Relaxed structures from a DFT study of Ru on Rh's site at the 1/2⟨110⟩ 60° dislocation in Rh (Fm-3m)

They can include metastable forms and reference structures, such as a clean host or a free molecule. Learned potentials proposed many of the starting structures, and made any amorphous part.

The defect in the dipole's cell (Rh629Ru), relaxed in PBEsol with the first 426 atoms held:
630
Lattice="40.6923 0 -0.6684 1.2043 26.2167 0.6924 0 0 8.0214" pbc="T T T"
Rh 39.639 9.877 -0.299
Rh 22.783 5.244 -0.15
Rh 38.204 7.618 -0.202
Rh 35.098 9.699 -0.171
Rh 36.579 11.949 -0.233
Rh 33.828 0.95 -0.06
Rh 30.61 3.037 -0.112
Rh 35.337 3.162 -0.056
Rh 27.461 5.187 -0.125
Rh 32.133 5.243 -0.098
Rh 36.815 5.379 -0.078
Rh 24.398 7.395 -0.107
Rh 29.011 7.377 -0.102
Rh 19.806 7.525 -0.113
Rh 33.62 7.463 -0.122
Rh 25.966 9.565 -0.075
Rh 30.534 9.587 -0.102
Rh 21.406 9.667 -0.066
Rh 32.038 11.811 -0.119
Rh 38.6 1.124 0.007
Rh 40.088 3.338 0.003
Rh 2.021 7.829 0.24
Rh 0.868 5.543 0.703
Rh 36.815 22.917 0.705
Rh 38.303 25.131 0.701
Rh 2.701 1.299 0.774
Rh 40.088 20.876 0.786
Rh 41.566 23.092 0.764
Rh 7.524 1.367 0.937
Rh 4.237 3.482 0.891
Rh 40.325 14.306 0.942
Rh 38.699 18.637 0.91
Rh 12.33 1.321 1.006
Rh 9.119 3.534 1.036
Rh 40.47 7.722 1.049
Rh 38.845 12.043 1.031
Rh 37.264 16.377 1.008
Rh 13.991 3.427 1.091
Rh 5.761 5.64 1.101
Rh 37.373 9.78 1.11
Rh 35.793 14.118 1.095
Rh 25.124 5.201 1.198
Rh 29.797 5.202 1.227
Rh 20.435 5.313 1.179
Rh 34.471 5.305 1.249
Rh 15.682 5.508 1.171
Rh 10.679 5.668 1.161
Rh 22.096 7.448 1.227
Rh 26.704 7.371 1.234
Rh 31.317 7.41 1.23
Rh 35.918 7.533 1.186
Rh 17.535 7.624 1.223
Rh 13.092 7.872 1.235
Rh 32.817 9.634 1.207
Rh 34.31 11.87 1.167
Rh 36.211 1.033 1.312
Rh 32.972 3.09 1.255
Rh 37.709 3.246 1.306
Rh 39.172 5.462 1.281
Rh 8.712 7.89 1.279
Rh 23.683 9.601 1.267
Rh 28.251 9.561 1.252
Rh 19.139 9.757 1.275
Rh 14.644 9.988 1.295
Rh 10.167 10.113 1.344
Rh 16.198 12.118 1.341
Rh 4.257 7.856 1.431
Rh 5.706 10.07 1.444
Rh 7.198 12.293 1.428
Rh 11.697 12.292 1.371
Rh 13.247 14.443 1.402
Rh 8.709 14.504 1.432
Rh 14.805 16.59 1.442
Rh 2.382 25.305 1.436
Rh 2.685 12.212 1.54
Rh 4.172 14.444 1.496
Rh 1.112 16.556 1.548
Rh 5.676 16.668 1.478
Rh 10.244 16.691 1.451
Rh 2.59 18.792 1.498
Rh 7.199 18.879 1.478
Rh 11.812 18.861 1.483
Rh 4.077 21.012 1.474
Rh 13.427 21.012 1.526
Rh 8.749 21.069 1.501
Rh 5.6 23.218 1.488
Rh 7.151 25.407 1.544
Rh 1.209 9.975 1.613
Rh 15.054 23.141 1.586
Rh 10.326 23.24 1.551
Rh 11.919 25.398 1.622
Rh 35.906 25.035 1.999
Rh 0.304 1.219 2.051
Rh 1.797 3.434 2.077
Rh 37.731 20.793 2.1
Rh 39.194 23.009 2.075
Rh 40.692 25.222 2.07
Rh 5.11 1.342 2.204
Rh 40.986 18.722 2.196
Rh 9.931 1.367 2.315
Rh 6.673 3.512 2.323
Rh 3.327 5.594 2.303
Rh 41.111 12.137 2.288
Rh 39.531 16.474 2.272
Rh 36.434 18.532 2.334
Rh 14.732 1.227 2.363
Rh 16.392 3.313 2.441
Rh 11.568 3.517 2.406
Rh 39.639 9.877 2.374
Rh 36.579 11.949 2.441
Rh 38.059 14.212 2.351
Rh 22.783 5.244 2.524
Rh 27.461 5.187 2.549
Rh 18.073 5.403 2.511
Rh 13.223 5.612 2.504
Rh 8.193 5.663 2.482
Rh 38.204 7.618 2.472
Rh 35.098 9.699 2.502
Rh 33.828 0.95 2.613
Rh 30.61 3.037 2.562
Rh 35.337 3.162 2.617
Rh 32.133 5.243 2.576
Rh 36.815 5.379 2.596
Rh 24.398 7.395 2.567
Rh 29.011 7.377 2.572
Rh 19.806 7.525 2.561
Rh 33.62 7.463 2.552
Rh 15.296 7.746 2.563
Rh 10.905 7.923 2.589
Rh 25.966 9.565 2.599
Rh 30.534 9.587 2.572
Rh 21.406 9.667 2.608
Rh 16.886 9.868 2.619
Rh 32.038 11.811 2.554
Rh 38.6 1.124 2.681
Rh 40.088 3.338 2.677
Rh 6.492 7.859 2.666
Rh 7.936 10.096 2.723
Rh 12.404 10.082 2.652
Rh 18.446 12.002 2.666
Rh 13.949 12.223 2.691
Rh 9.446 12.31 2.731
Rh 15.511 14.36 2.73
Rh 4.946 12.263 2.812
Rh 6.442 14.485 2.795
Rh 10.978 14.492 2.751
Rh 3.393 16.621 2.843
Rh 7.96 16.694 2.798
Rh 12.528 16.655 2.783
Rh 4.893 18.845 2.82
Rh 14.114 18.809 2.823
Rh 9.506 18.885 2.816
Rh 1.739 20.95 2.801
Rh 6.413 21.054 2.822
Rh 3.238 23.165 2.794
Rh 4.764 25.371 2.82
Rh 2.021 7.829 2.913
Rh 3.464 10.04 2.855
Rh 1.901 14.385 2.884
Rh 11.086 21.055 2.852
Rh 7.963 23.243 2.859
Rh 12.687 23.206 2.908
Rh 9.538 25.418 2.928
Rh 14.3 25.339 2.979
Rh 2.701 1.299 3.447
Rh 0.868 5.543 3.376
Rh 36.815 22.917 3.379
Rh 41.566 23.092 3.438
Rh 38.303 25.131 3.375
Rh 40.088 20.876 3.459
Rh 7.524 1.367 3.611
Rh 4.237 3.482 3.565
Rh 40.325 14.306 3.616
Rh 38.699 18.637 3.584
Rh 12.33 1.321 3.679
Rh 9.119 3.534 3.71
Rh 40.47 7.722 3.722
Rh 38.845 12.043 3.705
Rh 37.264 16.377 3.682
Rh 13.991 3.427 3.765
Rh 15.682 5.508 3.845
Rh 5.761 5.64 3.775
Rh 10.679 5.668 3.835
Rh 37.373 9.78 3.784
Rh 34.31 11.87 3.84
Rh 35.793 14.118 3.769
Rh 32.972 3.09 3.929
Rh 25.124 5.201 3.871
Rh 29.797 5.202 3.901
Rh 20.435 5.313 3.852
Rh 34.471 5.305 3.923
Rh 22.096 7.448 3.901
Rh 26.704 7.371 3.908
Rh 31.317 7.41 3.904
Rh 35.918 7.533 3.86
Rh 17.535 7.624 3.897
Rh 13.092 7.872 3.909
Rh 23.683 9.601 3.941
Rh 28.251 9.561 3.926
Rh 32.817 9.634 3.881
Rh 19.139 9.757 3.949
Rh 36.211 1.033 3.985
Rh 37.709 3.246 3.98
Rh 39.172 5.462 3.955
Rh 8.712 7.89 3.953
Rh 14.644 9.988 3.969
Rh 10.167 10.113 4.018
Rh 16.198 12.118 4.015
Rh 11.697 12.292 4.044
Rh 4.257 7.856 4.105
Rh 5.706 10.07 4.117
Rh 7.198 12.293 4.102
Rh 13.247 14.443 4.076
Rh 8.709 14.504 4.106
Rh 14.805 16.59 4.116
Rh 10.244 16.691 4.125
Rh 4.077 21.012 4.148
Rh 2.382 25.305 4.11
Rh 2.685 12.212 4.213
Rh 4.172 14.444 4.17
Rh 1.112 16.556 4.222
Rh 5.676 16.668 4.152
Rh 2.59 18.792 4.172
Rh 7.199 18.879 4.152
Rh 11.812 18.861 4.156
Rh 13.427 21.012 4.2
Rh 8.749 21.069 4.175
Rh 5.6 23.218 4.161
Rh 10.326 23.24 4.225
Rh 7.151 25.407 4.217
Rh 1.209 9.975 4.286
Rh 15.054 23.141 4.26
Rh 11.919 25.398 4.295
Rh 0.304 1.219 4.725
Rh 39.194 23.009 4.749
Rh 35.906 25.035 4.672
Rh 40.692 25.222 4.744
Rh 1.797 3.434 4.751
Rh 37.731 20.793 4.774
Rh 5.11 1.342 4.877
Rh 39.531 16.474 4.946
Rh 40.986 18.722 4.87
Rh 14.732 1.227 5.036
Rh 9.931 1.367 4.989
Rh 6.672 3.512 4.996
Rh 3.327 5.594 4.977
Rh 39.639 9.877 5.048
Rh 41.111 12.137 4.962
Rh 38.059 14.212 5.025
Rh 36.434 18.532 5.008
Rh 16.392 3.313 5.115
Rh 11.568 3.517 5.079
Rh 38.204 7.618 5.146
Rh 36.579 11.949 5.114
Rh 30.61 3.037 5.236
Rh 22.783 5.244 5.198
Rh 27.461 5.187 5.223
Rh 32.133 5.243 5.25
Rh 18.073 5.403 5.184
Rh 13.223 5.612 5.177
Rh 8.193 5.663 5.156
Rh 24.398 7.395 5.241
Rh 29.011 7.377 5.246
Rh 19.806 7.525 5.234
Rh 33.62 7.463 5.226
Rh 15.296 7.746 5.237
Rh 30.534 9.587 5.246
Rh 35.098 9.699 5.176
Rh 32.038 11.811 5.228
Rh 33.828 0.95 5.287
Rh 35.337 3.162 5.291
Rh 40.088 3.338 5.35
Rh 36.815 5.379 5.27
Rh 6.492 7.859 5.34
Rh 10.905 7.923 5.263
Rh 25.966 9.565 5.272
Rh 21.406 9.667 5.282
Rh 16.886 9.868 5.293
Rh 12.404 10.082 5.325
Rh 18.446 12.002 5.34
Rh 38.6 1.124 5.354
Rh 7.936 10.096 5.397
Rh 13.949 12.223 5.365
Rh 9.446 12.31 5.404
Rh 15.511 14.36 5.403
Rh 10.978 14.492 5.425
Rh 3.464 10.04 5.529
Rh 4.946 12.263 5.486
Rh 6.442 14.485 5.469
Rh 3.393 16.621 5.517
Rh 7.96 16.694 5.472
Rh 12.528 16.655 5.456
Rh 4.893 18.845 5.494
Rh 14.114 18.809 5.497
Rh 9.506 18.885 5.49
Rh 1.739 20.95 5.475
Rh 6.413 21.054 5.496
Rh 11.086 21.055 5.526
Rh 3.238 23.165 5.468
Rh 7.963 23.243 5.533
Rh 4.764 25.371 5.494
Rh 2.021 7.829 5.587
Rh 1.901 14.385 5.557
Rh 12.687 23.206 5.582
Rh 9.538 25.418 5.602
Rh 14.3 25.339 5.653
Rh 0.868 5.543 6.05
Rh 38.303 25.131 6.049
Rh 2.701 1.299 6.121
Rh 40.088 20.876 6.133
Rh 36.815 22.917 6.052
Rh 41.566 23.092 6.112
Rh 4.237 3.482 6.239
Rh 7.524 1.367 6.284
Rh 40.325 14.306 6.29
Rh 38.699 18.637 6.258
Rh 12.33 1.321 6.353
Rh 13.991 3.427 6.438
Rh 9.119 3.534 6.383
Rh 5.761 5.64 6.449
Rh 40.47 7.722 6.396
Rh 38.845 12.043 6.378
Rh 35.793 14.118 6.442
Rh 37.264 16.377 6.356
Rh 25.124 5.201 6.545
Rh 20.435 5.313 6.526
Rh 15.682 5.508 6.518
Rh 10.679 5.668 6.509
Rh 35.918 7.533 6.533
Rh 37.373 9.78 6.457
Rh 34.31 11.87 6.514
Rh 32.972 3.09 6.603
Rh 29.797 5.202 6.575
Rh 34.471 5.305 6.596
Rh 39.172 5.462 6.629
Rh 22.096 7.448 6.574
Rh 26.704 7.371 6.581
Rh 31.317 7.41 6.577
Rh 17.535 7.624 6.571
Rh 8.712 7.89 6.627
Rh 13.092 7.872 6.583
Rh 23.683 9.601 6.614
Rh 28.251 9.561 6.599
Rh 32.817 9.634 6.554
Rh 19.139 9.757 6.622
Rh 14.644 9.988 6.643
Rh 36.211 1.033 6.659
Rh 37.709 3.246 6.654
Rh 10.167 10.113 6.691
Rh 16.198 12.118 6.689
Rh 11.697 12.292 6.718
Rh 4.257 7.856 6.778
Rh 5.706 10.071 6.791
Rh 7.198 12.293 6.775
Rh 4.172 14.444 6.843
Rh 13.247 14.443 6.75
Rh 8.709 14.504 6.78
Rh 14.805 16.59 6.79
Rh 5.676 16.668 6.826
Rh 10.244 16.691 6.799
Rh 2.59 18.792 6.846
Rh 7.199 18.879 6.826
Rh 11.812 18.861 6.83
Rh 4.077 21.012 6.821
Rh 8.749 21.069 6.848
Rh 5.6 23.218 6.835
Rh 2.382 25.305 6.784
Rh 2.685 12.212 6.887
Rh 1.112 16.556 6.895
Rh 13.427 21.012 6.874
Rh 15.054 23.141 6.934
Rh 10.326 23.24 6.898
Rh 7.151 25.407 6.891
Rh 1.209 9.975 6.96
Rh 11.919 25.398 6.969
Rh 35.906 25.035 7.346
Rh 0.304 1.219 7.398
Rh 1.797 3.434 7.424
Rh 37.731 20.793 7.447
Rh 39.194 23.009 7.422
Rh 40.692 25.222 7.417
Rh 40.986 18.722 7.544
Rh 5.11 1.342 7.551
Rh 41.111 12.137 7.635
Rh 39.531 16.474 7.62
Rh 14.732 1.227 7.71
Rh 9.931 1.367 7.662
Rh 6.672 3.512 7.67
Rh 3.327 5.594 7.651
Rh 38.059 14.212 7.698
Rh 36.434 18.532 7.681
Rh 16.392 3.313 7.788
Rh 11.568 3.517 7.753
Rh 8.193 5.663 7.829
Rh 18.073 5.403 7.858
Rh 13.223 5.612 7.851
Rh 15.296 7.746 7.911
Rh 10.905 7.924 7.936
Rh 6.492 7.859 8.014
Rh 16.886 9.868 7.967
Rh 12.404 10.082 7.999
Rh 18.446 12.002 8.014
Rh 13.949 12.223 8.038
Rh 7.936 10.096 8.07
Rh 9.446 12.31 8.078
Rh 15.511 14.36 8.078
Rh 6.442 14.485 8.143
Rh 10.978 14.492 8.1
Rh 7.96 16.694 8.146
Rh 12.528 16.655 8.131
Rh 1.739 20.95 8.149
Rh 3.238 23.165 8.142
Rh 3.464 10.04 8.202
Rh 4.946 12.263 8.16
Rh 1.901 14.385 8.232
Rh 3.393 16.621 8.191
Rh 4.893 18.845 8.168
Rh 14.114 18.809 8.171
Rh 9.506 18.885 8.164
Rh 6.413 21.054 8.171
Rh 11.086 21.055 8.2
Rh 7.963 23.243 8.207
Rh 4.764 25.371 8.168
Rh 12.687 23.206 8.256
Rh 14.3 25.339 8.327
Rh 9.538 25.418 8.276
Rh 19.527 1.004 -0.282
Rh 24.295 0.859 -0.245
Rh 29.066 0.853 -0.166
Rh 25.886 3.017 -0.175
Rh 21.157 3.114 -0.21
Rh 33.525 14.042 -0.163
Rh 27.501 11.754 -0.056
Rh 29.011 13.967 -0.051
Rh 22.964 11.812 -0.027
Rh 24.512 13.966 0.006
Rh 26.039 16.152 0.032
Rh 23.1 18.372 0.142
Rh 27.485 18.383 0.102
Ru 25.581 20.592 0.217
Rh 30.451 20.617 0.28
Rh 27.084 22.714 0.337
Rh 22.234 22.819 0.286
Rh 23.891 24.93 0.371
Rh 28.701 24.897 0.443
Rh 31.977 22.773 0.49
Rh 33.511 24.956 0.603
Rh 35.344 20.711 0.675
Rh 17.133 1.114 1.041
Rh 26.677 0.84 1.123
Rh 21.914 0.915 1.07
Rh 23.524 3.05 1.141
Rh 18.782 3.204 1.115
Rh 34.188 18.426 1.136
Rh 31.449 0.885 1.23
Rh 28.248 3.014 1.191
Rh 31.263 13.993 1.238
Rh 32.744 16.215 1.195
Rh 25.233 11.765 1.298
Rh 29.768 11.773 1.255
Rh 20.7 11.894 1.32
Rh 26.763 13.952 1.319
Rh 28.268 16.169 1.328
Rh 22.26 14.03 1.359
Rh 17.764 14.253 1.383
Rh 23.804 16.173 1.398
Rh 19.321 16.384 1.431
Rh 29.711 18.402 1.388
Rh 25.284 18.361 1.466
Rh 20.904 18.502 1.489
Rh 16.403 18.732 1.489
Rh 23.044 20.637 1.543
Rh 18.146 20.851 1.538
Rh 28.011 20.598 1.568
Rh 24.668 22.727 1.635
Rh 19.83 22.936 1.608
Rh 29.544 22.744 1.73
Rh 26.289 24.892 1.735
Rh 21.489 25.021 1.687
Rh 16.689 25.246 1.658
Rh 32.888 20.661 1.754
Rh 31.105 24.913 1.85
Rh 34.416 22.821 1.973
Rh 24.294 0.86 2.428
Rh 19.527 1.004 2.392
Rh 35.001 16.279 2.437
Rh 29.063 0.85 2.507
Rh 25.886 3.017 2.499
Rh 21.158 3.113 2.464
Rh 33.525 14.042 2.511
Rh 22.964 11.812 2.647
Rh 27.501 11.754 2.618
Rh 29.011 13.966 2.622
Rh 30.501 16.187 2.607
Rh 31.951 18.398 2.619
Rh 24.512 13.965 2.68
Rh 20.012 14.135 2.709
Rh 26.039 16.148 2.706
Rh 21.563 16.261 2.755
Rh 17.07 16.498 2.775
Rh 23.103 18.376 2.818
Rh 27.488 18.371 2.775
Rh 18.67 18.63 2.827
Rh 25.563 20.591 2.875
Rh 20.538 20.743 2.88
Rh 15.779 20.944 2.871
Rh 17.436 23.048 2.934
Rh 30.462 20.616 2.957
Rh 27.108 22.732 3.02
Rh 22.237 22.818 2.958
Rh 23.887 24.936 3.047
Rh 19.086 25.135 3.009
Rh 28.695 24.893 3.115
Rh 31.982 22.773 3.165
Rh 35.344 20.711 3.348
Rh 33.513 24.957 3.277
Rh 21.912 0.917 3.745
Rh 17.133 1.113 3.715
Rh 26.677 0.841 3.797
Rh 23.524 3.051 3.816
Rh 18.781 3.204 3.789
Rh 34.189 18.425 3.81
Rh 31.449 0.886 3.904
Rh 28.248 3.014 3.865
Rh 29.768 11.773 3.928
Rh 31.264 13.994 3.912
Rh 32.744 16.215 3.869
Rh 25.233 11.764 3.972
Rh 20.7 11.894 3.994
Rh 26.763 13.948 3.993
Rh 22.261 14.03 4.033
Rh 28.269 16.165 4.002
Rh 17.764 14.253 4.057
Rh 23.804 16.173 4.072
Rh 19.321 16.384 4.105
Rh 25.291 18.348 4.141
Rh 29.713 18.399 4.06
Rh 20.905 18.503 4.161
Rh 16.402 18.731 4.163
Rh 23.015 20.637 4.22
Rh 28.033 20.597 4.244
Rh 18.141 20.852 4.213
Rh 24.657 22.738 4.316
Rh 19.828 22.936 4.282
Rh 16.69 25.246 4.332
Rh 32.898 20.661 4.431
Rh 29.549 22.747 4.404
Rh 26.284 24.893 4.409
Rh 21.488 25.02 4.362
Rh 31.108 24.915 4.523
Rh 34.417 22.823 4.648
Rh 24.294 0.859 5.102
Rh 19.527 1.004 5.066
Rh 21.158 3.113 5.137
Rh 35.001 16.28 5.111
Rh 29.063 0.851 5.181
Rh 25.886 3.017 5.173
Rh 33.525 14.042 5.185
Rh 22.964 11.812 5.321
Rh 27.501 11.755 5.291
Rh 29.011 13.966 5.296
Rh 30.502 16.187 5.281
Rh 31.951 18.399 5.293
Rh 24.512 13.966 5.354
Rh 20.012 14.135 5.383
Rh 26.039 16.149 5.379
Rh 21.563 16.262 5.429
Rh 17.07 16.498 5.449
Rh 27.488 18.374 5.449
Rh 23.104 18.376 5.49
Rh 18.67 18.63 5.501
Rh 15.779 20.943 5.545
Rh 25.566 20.6 5.583
Rh 30.46 20.617 5.624
Rh 20.538 20.742 5.552
Rh 22.237 22.816 5.635
Rh 17.435 23.048 5.609
Rh 27.113 22.736 5.682
Rh 23.886 24.936 5.717
Rh 19.086 25.135 5.683
Rh 31.98 22.774 5.837
Rh 28.696 24.895 5.79
Rh 35.342 20.711 6.022
Rh 33.513 24.957 5.951
Rh 21.914 0.914 6.419
Rh 17.133 1.114 6.388
Rh 26.677 0.841 6.471
Rh 28.248 3.014 6.538
Rh 23.524 3.05 6.49
Rh 18.782 3.204 6.463
Rh 32.744 16.215 6.543
Rh 34.188 18.426 6.484
Rh 31.45 0.886 6.577
Rh 25.233 11.765 6.646
Rh 29.768 11.772 6.602
Rh 31.263 13.993 6.586
Rh 20.7 11.894 6.667
Rh 22.26 14.03 6.707
Rh 26.762 13.952 6.667
Rh 17.764 14.253 6.731
Rh 23.804 16.174 6.747
Rh 28.268 16.169 6.675
Rh 29.71 18.405 6.736
Rh 19.321 16.384 6.778
Rh 25.287 18.357 6.817
Rh 20.904 18.502 6.834
Rh 16.403 18.732 6.837
Rh 23.052 20.638 6.898
Rh 28.011 20.603 6.923
Rh 18.146 20.852 6.888
Rh 24.673 22.726 7
Rh 19.83 22.936 6.957
Rh 21.489 25.021 7.036
Rh 16.689 25.246 7.006
Rh 32.886 20.661 7.103
Rh 29.546 22.747 7.078
Rh 26.291 24.894 7.083
Rh 31.106 24.915 7.197
Rh 34.415 22.821 7.322
Rh 35.001 16.279 7.785
Rh 30.501 16.188 7.955
Rh 31.95 18.399 7.967
Rh 20.011 14.135 8.056
Rh 21.562 16.26 8.102
Rh 17.07 16.498 8.123
Rh 18.671 18.629 8.175
Rh 20.552 20.742 8.226
Rh 15.778 20.943 8.219
Rh 17.435 23.048 8.283
Rh 19.086 25.135 8.357
